Relaxed structures from a DFT study of these cases:
- an O vacancy with added N near the interface of amorphous HfO2 on amorphous In3GaZn2O8
- an O vacancy near the interface of amorphous HfO2 on amorphous In3GaZn2O8

They can include metastable forms and reference structures, such as a clean host or a free molecule. Learned potentials proposed many of the starting structures, and made any amorphous part.

A periodic cell (Ga10Hf40In30NO159Zn20, net moment 1 μB), relaxed in r2SCAN:
260
Lattice="11 0 0 0 11 0 0 0 26.6804" pbc="T T T"
O 4.31 5.778 0.333
In 1.714 9.254 0.302
N 4.923 0.034 0.518
Zn 5.959 1.64 0.68
Ga 0.817 4.102 0.747
O 3.465 8.256 0.711
O 10.466 5.403 0.905
In 9.619 1.845 0.979
O 0.348 7.815 1.145
O 6.959 5.274 1.436
Zn 6.855 7.346 1.417
O 7.405 9.725 1.433
O 8.804 7.351 1.57
In 9.625 9.377 1.797
O 0.549 2.615 1.887
O 0.712 10.259 1.909
In 1.93 1.009 1.998
Zn 5.601 3.958 2.048
O 1.891 5.08 1.995
In 4.848 9.531 2.006
In 3.625 6.522 2.127
In 8.822 5.266 2.353
Ga 0.7 6.483 2.423
O 9.25 0.388 2.477
O 6.415 2.199 2.535
O 3.524 2.253 2.479
Zn 7.27 0.296 2.619
O 5.37 7.624 2.746
O 9.134 3.209 2.767
O 3.131 10.449 2.95
O 2.086 7.383 3.284
Zn 2.989 3.833 3.368
O 4.601 5.009 3.376
Zn 4.323 0.998 3.745
O 10.475 5.925 3.664
In 1.544 9.3 3.722
O 5.745 10.647 3.664
O 10.257 9.096 3.895
Zn 7.688 2.539 3.951
In 10.967 3.415 3.987
O 0.666 1.322 4.267
O 7.891 5.62 4.266
In 9.949 0.143 4.529
In 5.775 6.498 4.607
In 9.23 7.381 4.689
O 7.986 0.681 4.899
O 1.809 3.961 4.854
O 7.261 8.064 4.87
In 6.617 9.881 5.416
O 3.504 1.322 5.453
O 7.041 3.1 5.693
O 9.773 3.672 5.658
O 3.838 6.889 5.661
O 1.856 9.265 5.774
Ga 8.073 4.659 5.885
In 1.548 1.242 6.214
In 2.598 5.278 6.261
O 6.29 5.499 6.37
O 4.747 9.678 6.429
O 10.683 0.058 6.518
Ga 3.359 8.435 6.536
O 9.886 7.957 6.567
Ga 4.238 0.411 6.875
In 7.632 1.431 6.927
Zn 5.482 3.58 6.888
Zn 0.324 9.183 6.978
O 7.513 10.359 7.229
O 5.568 1.551 7.404
O 3.804 4.214 7.524
O 8.799 5.33 7.474
O 0.992 5.553 7.492
In 10.563 3.993 7.676
O 2.719 0.335 7.891
O 0.845 2.285 7.926
Ga 9.132 7.073 7.952
O 9.064 2.32 8.086
Zn 6.353 6.071 8.172
O 2.848 8.079 8.282
In 10.317 0.581 8.558
O 6.327 4.075 8.806
O 7.518 7.574 8.752
O 0.5 9.761 8.863
Zn 1.456 6.732 8.991
In 7.026 9.699 9.118
Zn 2.137 1.945 9.345
O 10.399 7.028 9.295
Zn 5.41 1.304 9.408
In 2.645 9.815 9.497
In 4.313 4.458 9.574
O 4.956 10.375 9.608
O 7.275 1.175 9.722
O 9.06 10.025 9.745
In 8.007 3.345 9.755
O 10.036 4.24 9.803
O 5.271 6.428 9.823
O 3.99 2.438 9.89
O 2.647 5.646 10.24
Ga 10.514 8.798 10.262
O 10.437 1.204 10.514
O 2.315 0.456 10.733
O 1.333 8.007 10.713
Ga 9.793 5.906 10.785
In 7.006 7.067 11.002
In 3.752 7.211 11.081
O 1.656 2.964 11.192
O 7.997 5.256 11.168
O 6.639 9.096 11.183
In 8.542 0.56 11.26
O 9.158 7.658 11.343
In 10.607 3.034 11.586
O 3.531 9.158 11.618
Ga 5.14 10.13 11.575
Zn 0.769 0.383 11.841
O 8.495 2.688 11.77
In 3.56 1.918 11.93
O 4.061 4.075 12.086
In 2.033 4.793 12.111
O 10.811 9.692 12.081
O 5.432 0.89 12.244
O 10.868 5.241 12.181
O 5.382 6.77 12.535
In 1.355 8.352 12.789
Zn 8.056 4.214 12.901
O 10.818 1.504 13.148
In 9.136 8.792 13.109
O 8.081 10.697 13.055
O 2.574 6.588 13.209
Ga 4.988 5.107 13.255
O 2.608 0.988 13.566
O 5.212 9.852 13.683
O 6.402 4.102 13.797
O 10.719 7.511 13.884
O 1.231 3.928 13.961
Zn 5.871 8.043 13.983
O 7.723 7.694 14.071
Hf 6.364 0.422 14.216
Zn 3.384 10.365 14.332
O 9.204 4.6 14.411
Hf 10.985 5.596 14.38
Zn 9.778 0.712 14.669
Hf 1.182 2.03 14.682
O 2.243 8.771 14.686
O 4.318 5.293 14.995
O 5.204 1.932 15.092
Hf 3.144 6.985 15.344
O 8.081 0.447 15.402
O 0.48 10.938 15.378
Zn 8.294 6.708 15.564
O 10.431 2.422 15.659
O 4.902 7.973 15.675
Hf 5.816 3.899 15.766
O 1.497 5.909 15.843
O 2.466 2.372 16.219
O 5.86 10.764 16.179
O 10.008 5.957 16.259
O 3.12 10.719 16.288
O 7.483 2.812 16.379
Hf 9.26 3.863 16.422
O 6.946 5.456 16.378
Hf 1.369 9.735 16.657
Hf 4.343 1.204 16.841
O 7.649 7.95 17.042
Hf 5.821 8.938 17.198
Hf 7.794 0.925 17.321
O 4.647 3.417 17.345
O 2.518 7.825 17.294
O 10.812 8.293 17.373
O 0.152 4.113 17.584
Hf 0.659 6.423 17.66
O 9.488 10.685 17.656
Hf 2.036 3.32 17.899
O 9.254 2.083 18.233
O 8.634 4.648 18.21
O 5.945 1.281 18.309
Hf 7.081 6.019 18.342
Hf 9.049 8.809 18.326
O 5.315 7.386 18.426
O 4.5 9.903 18.523
O 7.235 10.033 18.526
O 1.3 10.665 18.47
O 3.366 1.879 18.67
O 2.201 5.182 18.721
O 0.905 2.137 19.112
Hf 10.498 0.562 19.216
O 5.988 4.812 19.347
Hf 3.606 8.143 19.346
Hf 5.232 2.999 19.433
Hf 10.067 3.674 19.416
O 10.691 5.865 19.5
O 8.36 7.184 19.475
O 1.487 7.711 19.73
O 10.008 9.48 20.004
Hf 5.917 10.71 20.037
Hf 2.51 0.668 20.082
O 6.833 2.433 20.485
Hf 1.537 5.772 20.638
O 4.525 1.048 20.717
O 9.834 1.933 20.683
O 8.731 4.496 20.722
O 3.626 6.591 20.666
O 2.733 9.699 20.72
O 5.114 9.048 20.904
O 0.647 0.178 21
O 0.492 3.983 21.035
O 4.284 3.691 21.142
Hf 9.31 6.344 21.125
Hf 0.719 9.067 21.178
O 7.348 10.683 21.399
O 2.303 1.918 21.715
O 0.111 6.973 21.88
Hf 7.498 3.481 21.959
Hf 0.311 2.135 22.072
O 8.027 7.609 22.057
Hf 4.394 5.489 22.226
O 6.412 5.186 22.367
O 2.261 5.612 22.537
Hf 4.143 2.151 22.646
Hf 3.925 9.121 22.569
Hf 8.242 9.511 22.627
O 1.977 8.543 22.8
O 10.251 9.399 22.796
O 4.208 0.027 23.09
O 8.859 5.38 23.066
O 6.208 2.317 23.227
O 8.948 2.584 23.204
O 4.844 7.361 23.247
O 0.625 0.673 23.733
O 4.083 4.044 23.652
O 0.45 3.251 23.801
Hf 7.235 6.586 23.768
Hf 1.363 6.86 23.822
O 7.296 8.643 24.225
O 8.623 10.886 24.261
Hf 9.744 4.203 24.5
Hf 7.574 1.681 24.581
O 3.225 1.863 24.567
Hf 10.544 10.237 24.689
O 3.727 9.167 24.816
O 10.924 5.912 24.894
O 6.12 0.184 25.006
O 5.745 5.798 24.993
O 2.821 6.269 25.025
Hf 4.058 0.099 25.23
O 0.609 8.498 25.247
Hf 1.157 1.915 25.282
O 8.007 3.522 25.349
O 8.38 6.271 25.484
Hf 3.885 4.315 25.633
Hf 4.472 7.385 25.602
Hf 7.32 9.825 26.038
O 10.778 0.597 26.185
O 10.569 3.15 26.181
O 9.309 9.143 26.207
O 2.153 3.541 26.272
Zn 6.88 4.793 26.263
Hf 10.018 7.094 26.355
O 2.327 0.298 26.458
O 6.088 8.257 26.504
O 7.844 1.113 26.626
O 5.337 3.317 26.625

A periodic cell (Ga10Hf40In30NO159Zn20, net moment 1 μB), relaxed in r2SCAN:
260
Lattice="11 0 0 0 11 0 0 0 26.6804" pbc="T T T"
O 4.346 5.75 0.326
In 1.728 9.24 0.271
N 4.88 0.09 0.559
Ga 0.847 4.08 0.744
O 3.484 8.253 0.718
O 10.506 5.387 0.913
In 9.633 1.836 0.962
Zn 5.015 1.938 1.09
O 0.413 7.775 1.123
O 7.007 5.316 1.43
Zn 6.901 7.394 1.416
O 7.389 9.66 1.436
O 8.854 7.351 1.583
In 9.607 9.39 1.799
O 0.574 2.612 1.913
O 0.697 10.21 1.905
In 1.871 0.957 2.026
O 1.94 5.055 1.984
In 4.871 9.522 1.989
In 3.659 6.515 2.106
Zn 7.19 0.45 2.201
In 8.882 5.266 2.345
Ga 0.734 6.455 2.413
O 9.211 0.398 2.482
O 3.54 2.192 2.453
O 6.412 2.305 2.52
Zn 5.93 4.146 2.474
O 9.137 3.199 2.77
O 5.388 7.622 2.757
O 3.12 10.42 2.971
Zn 3.018 3.828 3.322
O 2.116 7.342 3.298
O 4.596 5.044 3.476
O 5.808 10.736 3.559
O 10.505 5.922 3.669
In 1.53 9.247 3.718
Zn 4.264 0.884 3.83
O 10.259 9.088 3.893
Zn 7.734 2.426 3.975
In 10.983 3.394 3.99
O 7.884 5.628 4.242
O 0.687 1.28 4.252
In 9.941 0.13 4.516
In 5.765 6.597 4.671
In 9.233 7.377 4.679
O 1.839 3.955 4.81
O 7.28 8.109 4.873
O 8.018 0.709 4.97
In 6.646 9.962 5.33
O 3.496 1.359 5.484
O 9.783 3.664 5.647
O 7.039 3.104 5.688
O 3.835 6.922 5.681
O 1.844 9.293 5.771
Ga 8.077 4.657 5.862
In 1.538 1.181 6.225
In 2.604 5.28 6.229
O 4.744 9.718 6.336
O 6.31 5.524 6.369
O 10.667 0.049 6.516
Ga 3.357 8.477 6.535
O 9.892 7.945 6.559
Ga 4.251 0.422 6.896
Zn 5.488 3.598 6.874
In 7.623 1.441 6.978
Zn 0.314 9.178 6.982
O 7.463 10.362 7.216
O 5.558 1.579 7.419
O 3.817 4.243 7.508
O 8.813 5.321 7.454
O 1.004 5.549 7.474
In 10.574 3.989 7.669
O 2.725 0.31 7.893
O 0.853 2.271 7.92
Ga 9.139 7.059 7.945
O 9.081 2.335 8.092
Zn 6.356 6.07 8.179
O 2.85 8.096 8.274
In 10.317 0.585 8.561
O 6.331 4.086 8.804
O 7.532 7.562 8.755
O 0.496 9.765 8.862
Zn 1.466 6.732 8.976
In 7.022 9.68 9.101
O 10.411 7.029 9.287
Zn 5.411 1.311 9.426
Zn 2.132 1.945 9.351
In 2.638 9.807 9.515
In 4.31 4.465 9.562
O 4.964 10.38 9.598
O 7.282 1.204 9.703
O 9.052 10.031 9.734
In 8.014 3.364 9.756
O 10.047 4.248 9.801
O 5.27 6.433 9.827
O 3.984 2.446 9.887
O 2.645 5.65 10.235
Ga 10.511 8.802 10.258
O 10.435 1.204 10.518
O 2.313 0.459 10.736
O 1.338 8.018 10.708
Ga 9.803 5.912 10.782
In 7.009 7.066 11.006
In 3.753 7.205 11.096
In 8.531 0.566 11.249
O 1.653 2.965 11.19
O 8.005 5.261 11.167
O 6.643 9.095 11.173
O 9.166 7.663 11.337
In 10.606 3.035 11.589
O 3.539 9.16 11.609
Ga 5.146 10.13 11.569
Zn 0.767 0.388 11.848
O 8.495 2.693 11.769
In 3.56 1.923 11.932
O 4.057 4.078 12.088
In 2.03 4.794 12.11
O 10.81 9.695 12.078
O 5.434 0.893 12.23
O 10.87 5.245 12.182
O 5.388 6.769 12.538
In 1.352 8.352 12.788
Zn 8.057 4.216 12.902
O 8.075 10.702 13.044
In 9.136 8.799 13.106
O 10.817 1.51 13.153
O 2.583 6.592 13.198
Ga 4.986 5.107 13.26
O 2.607 0.994 13.568
O 5.212 9.856 13.677
O 6.401 4.099 13.792
O 10.717 7.512 13.882
O 1.228 3.929 13.961
Zn 5.872 8.047 13.982
O 7.725 7.697 14.065
Hf 6.366 0.423 14.217
Zn 3.384 10.37 14.334
O 9.203 4.601 14.412
Hf 10.982 5.596 14.383
Zn 9.778 0.717 14.673
Hf 1.181 2.033 14.69
O 2.245 8.772 14.682
O 4.32 5.295 15
O 5.203 1.931 15.086
Hf 3.144 6.987 15.347
O 8.082 0.432 15.4
O 0.481 10.941 15.377
Zn 8.294 6.711 15.561
O 10.428 2.424 15.666
O 4.902 7.975 15.67
Hf 5.823 3.894 15.764
O 1.493 5.913 15.841
O 2.465 2.384 16.223
O 5.858 10.765 16.177
O 10.005 5.957 16.262
O 3.115 10.726 16.288
O 7.487 2.802 16.375
Hf 9.255 3.868 16.428
O 6.959 5.447 16.377
Hf 1.366 9.737 16.66
Hf 4.346 1.208 16.844
O 7.65 7.943 17.041
Hf 5.821 8.937 17.197
Hf 7.796 0.916 17.322
O 4.667 3.406 17.344
O 2.519 7.827 17.292
O 10.81 8.291 17.373
O 0.141 4.108 17.592
Hf 0.654 6.42 17.664
O 9.49 10.681 17.659
Hf 2.022 3.315 17.91
O 8.628 4.642 18.219
O 5.95 1.274 18.314
O 9.241 2.072 18.259
Hf 7.079 6.018 18.344
Hf 9.048 8.804 18.329
O 5.314 7.384 18.419
O 4.498 9.9 18.518
O 7.234 10.026 18.518
O 1.293 10.665 18.469
O 3.364 1.879 18.668
O 2.195 5.18 18.716
O 0.895 2.129 19.12
Hf 10.488 0.557 19.232
O 5.986 4.815 19.35
Hf 3.602 8.14 19.344
Hf 5.243 2.997 19.438
Hf 10.055 3.669 19.432
O 10.683 5.862 19.504
O 8.355 7.181 19.482
O 1.482 7.708 19.727
O 10.007 9.479 20.002
Hf 5.913 10.701 20.034
Hf 2.509 0.659 20.075
O 6.824 2.428 20.514
Hf 1.534 5.771 20.639
O 4.523 1.036 20.713
O 9.832 1.933 20.717
O 8.723 4.482 20.741
O 3.627 6.583 20.651
O 2.731 9.692 20.716
O 5.108 9.037 20.9
O 0.648 0.171 21.001
O 0.5 3.984 21.033
O 4.279 3.684 21.127
Hf 9.302 6.333 21.133
Hf 0.714 9.064 21.18
O 7.354 10.665 21.377
O 2.307 1.91 21.704
O 0.106 6.97 21.882
Hf 7.499 3.458 22.004
Hf 0.331 2.135 22.077
O 8.037 7.601 22.076
Hf 4.405 5.485 22.203
O 6.418 5.176 22.381
O 2.269 5.628 22.532
Hf 4.156 2.139 22.637
Hf 3.924 9.118 22.57
Hf 8.232 9.515 22.636
O 1.973 8.551 22.802
O 10.24 9.399 22.793
O 4.24 0.016 23.087
O 8.861 5.356 23.084
O 6.192 2.326 23.273
O 8.892 2.592 23.304
O 4.827 7.357 23.256
O 4.048 4.042 23.613
O 0.61 0.667 23.721
O 0.433 3.245 23.808
Hf 7.259 6.572 23.793
Hf 1.359 6.862 23.819
O 7.296 8.636 24.233
O 8.601 10.896 24.267
O 3.191 1.826 24.526
Hf 9.725 4.198 24.546
Hf 7.518 1.702 24.713
Hf 10.522 10.243 24.686
O 3.726 9.176 24.833
O 10.944 5.898 24.903
O 6.114 0.168 25.034
O 5.756 5.783 24.988
O 2.814 6.288 25.037
Hf 4.08 0.106 25.234
O 0.602 8.498 25.232
Hf 1.167 1.899 25.267
O 8.051 3.503 25.511
O 8.412 6.264 25.489
Hf 3.865 4.327 25.582
Hf 4.489 7.383 25.591
Hf 7.339 9.831 26.03
O 10.829 0.573 26.191
O 10.609 3.13 26.2
O 9.326 9.135 26.217
O 2.183 3.501 26.284
Zn 6.762 4.696 26.309
O 5.309 3.189 26.351
Hf 10.046 7.095 26.354
O 2.357 0.295 26.5
O 6.085 8.252 26.503
O 7.935 0.957 26.668

A periodic cell (Ga10Hf40In30NO159Zn20, charge +1), relaxed in r2SCAN:
260
Lattice="11 0 0 0 11 0 0 0 26.6804" pbc="T T T"
O 3.008 0.186 0.34
O 4.352 5.809 0.321
In 1.689 9.307 0.26
N 4.5 0.109 0.609
Ga 0.846 4.04 0.715
O 3.438 8.262 0.713
O 10.462 5.316 0.835
In 9.527 1.987 1.095
O 0.411 7.764 1.123
Zn 4.936 1.929 1.15
O 6.998 5.35 1.4
Zn 6.871 7.445 1.39
O 7.348 9.737 1.394
O 8.837 7.393 1.545
In 9.618 9.402 1.805
O 0.521 2.639 1.939
O 1.934 5.045 1.938
In 4.757 9.548 2.046
O 0.699 10.214 1.954
In 3.652 6.531 2.101
In 1.798 0.982 2.299
In 8.857 5.33 2.325
Zn 7.206 0.398 2.377
Zn 5.906 4.128 2.368
Ga 0.749 6.442 2.394
O 9.222 0.409 2.503
O 6.448 2.277 2.453
O 3.512 2.201 2.567
O 5.372 7.654 2.739
O 9.081 3.259 2.802
O 3.075 10.408 3.163
O 2.112 7.305 3.317
Zn 3.025 3.876 3.362
O 4.623 5.052 3.431
O 10.498 5.912 3.631
O 5.767 10.733 3.591
In 1.49 9.186 3.775
Zn 4.245 0.886 3.93
O 10.231 9.091 3.908
Zn 7.673 2.476 3.999
In 10.959 3.496 4.019
O 7.89 5.654 4.25
O 0.659 1.332 4.278
In 9.917 0.143 4.55
In 5.755 6.603 4.658
In 9.209 7.383 4.699
O 1.822 4.028 4.815
O 7.255 8.132 4.842
O 7.978 0.723 4.954
In 6.616 9.958 5.376
O 3.472 1.408 5.558
O 7.011 3.123 5.703
O 9.752 3.687 5.662
O 3.836 6.943 5.68
O 1.811 9.25 5.817
Ga 8.049 4.681 5.883
In 1.516 1.192 6.264
In 2.594 5.319 6.262
O 6.297 5.545 6.366
O 4.72 9.742 6.364
O 10.656 0.055 6.524
O 9.858 7.954 6.569
Ga 3.35 8.482 6.567
Zn 5.461 3.604 6.898
Ga 4.226 0.437 6.958
In 7.602 1.456 6.992
Zn 0.288 9.17 7.018
O 7.473 10.375 7.225
O 5.548 1.59 7.438
O 3.802 4.271 7.526
O 8.79 5.331 7.474
O 0.975 5.575 7.479
In 10.557 4.007 7.688
O 2.686 0.304 7.92
O 0.832 2.289 7.936
Ga 9.113 7.07 7.963
O 9.07 2.346 8.089
Zn 6.326 6.082 8.183
O 2.853 8.093 8.304
In 10.289 0.591 8.574
O 6.315 4.095 8.804
O 7.504 7.577 8.755
O 0.472 9.774 8.876
Zn 1.446 6.741 8.994
In 7.006 9.692 9.111
O 10.392 7.041 9.294
Zn 2.102 1.956 9.376
Zn 5.41 1.331 9.459
In 2.611 9.807 9.539
In 4.297 4.47 9.586
O 4.955 10.396 9.591
O 7.281 1.217 9.697
O 9.034 10.042 9.74
In 8.002 3.381 9.759
O 10.036 4.258 9.808
O 5.256 6.437 9.832
O 3.965 2.45 9.887
O 2.627 5.66 10.239
Ga 10.488 8.811 10.271
O 10.425 1.215 10.523
O 2.3 0.467 10.75
O 1.32 8.032 10.714
Ga 9.788 5.923 10.789
In 6.994 7.075 11.009
In 3.74 7.216 11.093
O 1.641 2.975 11.195
O 7.991 5.27 11.164
O 6.623 9.101 11.174
In 8.521 0.581 11.253
O 9.149 7.673 11.342
In 10.594 3.046 11.597
O 3.525 9.171 11.608
Ga 5.131 10.14 11.566
O 8.483 2.703 11.768
Zn 0.752 0.393 11.854
In 3.55 1.932 11.936
O 4.05 4.089 12.074
In 2.019 4.805 12.11
O 10.792 9.704 12.085
O 5.427 0.904 12.218
O 10.859 5.256 12.184
O 5.373 6.777 12.534
In 1.335 8.36 12.793
Zn 8.044 4.228 12.896
O 8.054 10.704 13.033
In 9.121 8.808 13.112
O 10.806 1.517 13.152
Ga 4.978 5.114 13.249
O 2.572 6.602 13.196
O 2.602 1.001 13.569
O 5.201 9.867 13.671
O 6.388 4.098 13.779
O 10.703 7.521 13.887
O 1.221 3.937 13.956
Zn 5.863 8.058 13.97
O 7.712 7.695 14.057
Hf 6.361 0.429 14.202
Zn 3.376 10.374 14.326
O 9.191 4.607 14.404
Hf 10.972 5.604 14.378
Zn 9.778 0.72 14.672
Hf 1.178 2.042 14.68
O 2.235 8.778 14.682
O 4.311 5.294 14.99
O 5.19 1.933 15.075
Hf 3.14 6.986 15.335
O 8.082 0.423 15.386
O 0.48 10.947 15.372
Zn 8.285 6.705 15.547
O 10.424 2.428 15.655
Hf 5.812 3.895 15.749
O 4.895 7.981 15.657
O 1.488 5.915 15.828
O 2.463 2.384 16.217
O 5.861 10.771 16.171
O 9.998 5.956 16.258
O 3.116 10.726 16.283
O 7.477 2.796 16.354
Hf 9.243 3.862 16.407
O 6.95 5.443 16.365
Hf 1.367 9.732 16.638
Hf 4.341 1.21 16.829
O 7.645 7.942 17.029
Hf 5.82 8.938 17.177
Hf 7.789 0.909 17.301
O 4.665 3.408 17.337
O 2.521 7.822 17.282
O 10.811 8.291 17.363
O 0.14 4.107 17.58
Hf 0.653 6.423 17.645
O 9.484 10.669 17.643
Hf 2.018 3.316 17.899
O 9.247 2.069 18.215
O 8.615 4.633 18.204
O 5.947 1.273 18.305
Hf 7.066 6.014 18.33
Hf 9.045 8.792 18.314
O 5.311 7.371 18.395
O 4.501 9.892 18.508
O 7.233 10.023 18.509
O 1.293 10.656 18.458
O 3.362 1.884 18.663
O 2.204 5.181 18.703
O 0.894 2.124 19.117
Hf 10.487 0.548 19.198
Hf 3.615 8.125 19.319
Hf 5.239 2.992 19.417
Hf 10.039 3.668 19.392
O 5.985 4.808 19.353
O 10.678 5.873 19.478
O 8.347 7.169 19.465
O 1.495 7.699 19.709
O 9.994 9.46 20.004
Hf 5.922 10.7 20.015
Hf 2.503 0.654 20.056
O 6.814 2.414 20.506
Hf 1.54 5.764 20.615
O 4.52 1.035 20.699
O 9.8 1.924 20.668
O 8.723 4.476 20.731
O 3.644 6.587 20.667
O 2.745 9.69 20.702
O 5.125 9.02 20.867
O 0.643 0.164 20.969
O 0.491 3.995 20.981
O 4.291 3.669 21.136
Hf 9.312 6.323 21.101
Hf 0.735 9.051 21.143
O 7.359 10.657 21.368
O 2.305 1.879 21.722
O 0.122 6.942 21.866
Hf 0.294 2.155 22
Hf 7.484 3.462 21.981
O 8.045 7.586 22.052
Hf 4.389 5.46 22.217
O 6.407 5.169 22.383
O 2.275 5.58 22.51
Hf 3.952 9.091 22.526
Hf 4.177 2.108 22.599
Hf 8.283 9.5 22.582
O 1.993 8.531 22.781
O 10.307 9.34 22.771
O 8.855 5.348 23.079
O 4.362 10.976 23.061
O 6.215 2.302 23.281
O 8.91 2.611 23.266
O 4.863 7.368 23.254
O 0.36 0.786 23.614
O 4.043 3.973 23.637
O 0.437 3.324 23.736
Hf 7.247 6.587 23.771
Hf 1.357 6.834 23.787
O 7.348 8.653 24.197
O 8.672 10.865 24.22
O 3.145 1.681 24.516
Hf 9.72 4.215 24.524
Hf 10.596 10.178 24.614
Hf 7.619 1.692 24.666
O 3.693 9.188 24.83
O 10.97 5.843 24.903
O 5.746 5.778 24.982
O 2.846 6.28 24.991
O 6.195 0.203 25.125
Hf 1.183 1.958 25.092
Hf 4.197 0.065 25.177
O 0.597 8.38 25.194
O 8.059 3.502 25.511
O 8.425 6.3 25.457
Hf 3.871 4.381 25.592
Hf 4.484 7.411 25.602
O 0.695 0.165 26.032
Hf 7.438 9.829 25.996
O 10.607 2.91 26.155
O 2.165 3.514 26.216
O 9.425 9.189 26.224
Zn 6.766 4.702 26.284
Hf 10.084 7.084 26.32
O 6.107 8.29 26.442
O 5.252 3.24 26.472
O 8.204 0.928 26.554
